Relaxed surfaces of AsAc6S5 (P63/mmc)

Miller indices refer to the conventional cell with roughly a = 4.4 Å, c = 42.6 Å. A slab's termination, or an adsorbate's site, needn't be the most stable one. Unless it was free, the lattice is the bulk crystal's, which may come from another functional.

A (0001) slab with Ac6S5 beyond the crystal's formula (Ac18As2S15), relaxed in r2SCAN:
35
Lattice="4.3509 0 0 -2.1755 3.768 0 0 0 76.231" pbc="T T F"
Ac 2.175 1.256 7.972
S 0 2.512 9.736
Ac 0 0 11.403
S 2.175 1.256 13.186
Ac 0 2.512 14.961
S 0 0 16.679
Ac 2.175 1.256 18.41
S 0 2.512 20.163
Ac 0 0 21.907
S 2.175 1.256 23.656
Ac 0 2.512 25.452
As 0 0 27.392
Ac 0 2.512 29.343
S 2.175 1.256 31.136
Ac 0 0 32.881
S 0 2.512 34.632
Ac 2.175 1.256 36.379
S 0 0 38.115
Ac 0 2.512 39.852
S 2.175 1.256 41.599
Ac 0 0 43.349
S 0 2.512 45.095
Ac 2.175 1.256 46.888
As 0 0 48.839
Ac 2.175 1.256 50.779
S 0 2.512 52.575
Ac 0 0 54.324
S 2.175 1.256 56.068
Ac 0 2.512 57.821
S 0 0 59.552
Ac 2.175 1.256 61.27
S 0 2.512 63.045
Ac 0 0 64.828
S 2.175 1.256 66.495
Ac 0 2.512 68.259

A (0001) slab with Ac4S5 beyond the crystal's formula (Ac16As2S15), relaxed in r2SCAN:
33
Lattice="4.3509 0 0 -2.1755 3.768 0 0 0 72.6384" pbc="T T F"
S 0 2.512 8.105
Ac 0 0 9.41
S 2.175 1.256 11.385
Ac 0 2.512 13.196
S 0 0 14.885
Ac 2.175 1.256 16.603
S 0 2.512 18.365
Ac 0 0 20.113
S 2.175 1.256 21.858
Ac 0 2.512 23.654
As 0 0 25.596
Ac 0 2.512 27.548
S 2.175 1.256 29.341
Ac 0 0 31.085
S 0 2.512 32.836
Ac 2.175 1.256 34.584
S 0 0 36.319
Ac 0 2.512 38.055
S 2.175 1.256 39.803
Ac 0 0 41.554
S 0 2.512 43.297
Ac 2.175 1.256 45.09
As 0 0 47.043
Ac 2.175 1.256 48.985
S 0 2.512 50.781
Ac 0 0 52.526
S 2.175 1.256 54.274
Ac 0 2.512 56.035
S 0 0 57.753
Ac 2.175 1.256 59.442
S 0 2.512 61.254
Ac 0 0 63.228
S 2.175 1.256 64.534

A (0001) slab with Ac4S3 beyond the crystal's formula (Ac16As2S13), relaxed in r2SCAN:
31
Lattice="4.3509 0 0 -2.1755 3.768 0 0 0 69.1641" pbc="T T F"
Ac 0 0 7.916
S 2.175 1.256 9.686
Ac 0 2.512 11.363
S 0 0 13.143
Ac 2.175 1.256 14.915
S 0 2.512 16.632
Ac 0 0 18.362
S 2.175 1.256 20.126
Ac 0 2.512 21.926
As 0 0 23.864
Ac 0 2.512 25.812
S 2.175 1.256 27.605
Ac 0 0 29.351
S 0 2.512 31.099
Ac 2.175 1.256 32.845
S 0 0 34.582
Ac 0 2.512 36.319
S 2.175 1.256 38.065
Ac 0 0 39.813
S 0 2.512 41.559
Ac 2.175 1.256 43.352
As 0 0 45.3
Ac 2.175 1.256 47.238
S 0 2.512 49.038
Ac 0 0 50.802
S 2.175 1.256 52.532
Ac 0 2.512 54.249
S 0 0 56.021
Ac 2.175 1.256 57.801
S 0 2.512 59.478
Ac 0 0 61.248

A (0001) slab with Ac2S3 beyond the crystal's formula (Ac14As2S13), relaxed in r2SCAN:
29
Lattice="4.3509 0 0 -2.1755 3.768 0 0 0 65.6507" pbc="T T F"
S 2.175 1.256 8.094
Ac 0 2.512 9.401
S 0 0 11.379
Ac 2.175 1.256 13.187
S 0 2.512 14.872
Ac 0 0 16.593
S 2.175 1.256 18.367
Ac 0 2.512 20.17
As 0 0 22.106
Ac 0 2.512 24.055
S 2.175 1.256 25.852
Ac 0 0 27.596
S 0 2.512 29.342
Ac 2.175 1.256 31.089
S 0 0 32.825
Ac 0 2.512 34.562
S 2.175 1.256 36.309
Ac 0 0 38.055
S 0 2.512 39.799
Ac 2.175 1.256 41.595
As 0 0 43.545
Ac 2.175 1.256 45.481
S 0 2.512 47.284
Ac 0 0 49.058
S 2.175 1.256 50.778
Ac 0 2.512 52.464
S 0 0 54.271
Ac 2.175 1.256 56.25
S 0 2.512 57.556

A (0001) slab with S beyond the crystal's formula (Ac12As2S11), relaxed in r2SCAN:
25
Lattice="4.3509 0 0 -2.1755 3.768 0 0 0 58.6834" pbc="T T F"
S 0 0 8.096
Ac 2.175 1.256 9.401
S 0 2.512 11.376
Ac 0 0 13.182
S 2.175 1.256 14.879
Ac 0 2.512 16.665
As 0 0 18.625
Ac 0 2.512 20.561
S 2.175 1.256 22.363
Ac 0 0 24.108
S 0 2.512 25.858
Ac 2.175 1.256 27.608
S 0 0 29.342
Ac 0 2.512 31.076
S 2.175 1.256 32.826
Ac 0 0 34.575
S 0 2.512 36.32
Ac 2.175 1.256 38.122
As 0 0 40.059
Ac 2.175 1.256 42.019
S 0 2.512 43.804
Ac 0 0 45.502
S 2.175 1.256 47.308
Ac 0 2.512 49.282
S 0 0 50.588

A (0001) slab with Ac4AsS4 beyond the crystal's formula (Ac16As3S14), relaxed in r2SCAN:
33
Lattice="4.3509 0 0 -2.1755 3.768 0 0 0 73.1578" pbc="T T F"
S 2.175 1.256 8.097
Ac 0 0 9.402
S 0 2.512 11.394
Ac 2.175 1.256 13.24
As 0 0 15.138
Ac 2.175 1.256 17.113
S 0 2.512 18.89
Ac 0 0 20.626
S 2.175 1.256 22.377
Ac 0 2.512 24.123
S 0 0 25.861
Ac 2.175 1.256 27.598
S 0 2.512 29.343
Ac 0 0 31.09
S 2.175 1.256 32.837
Ac 0 2.512 34.633
As 0 0 36.579
Ac 0 2.512 38.525
S 2.175 1.256 40.321
Ac 0 0 42.067
S 0 2.512 43.815
Ac 2.175 1.256 45.56
S 0 0 47.297
Ac 0 2.512 49.035
S 2.175 1.256 50.781
Ac 0 0 52.532
S 0 2.512 54.267
Ac 2.175 1.256 56.045
As 0 0 58.02
Ac 2.175 1.256 59.918
S 0 2.512 61.764
Ac 0 0 63.756
S 2.175 1.256 65.061
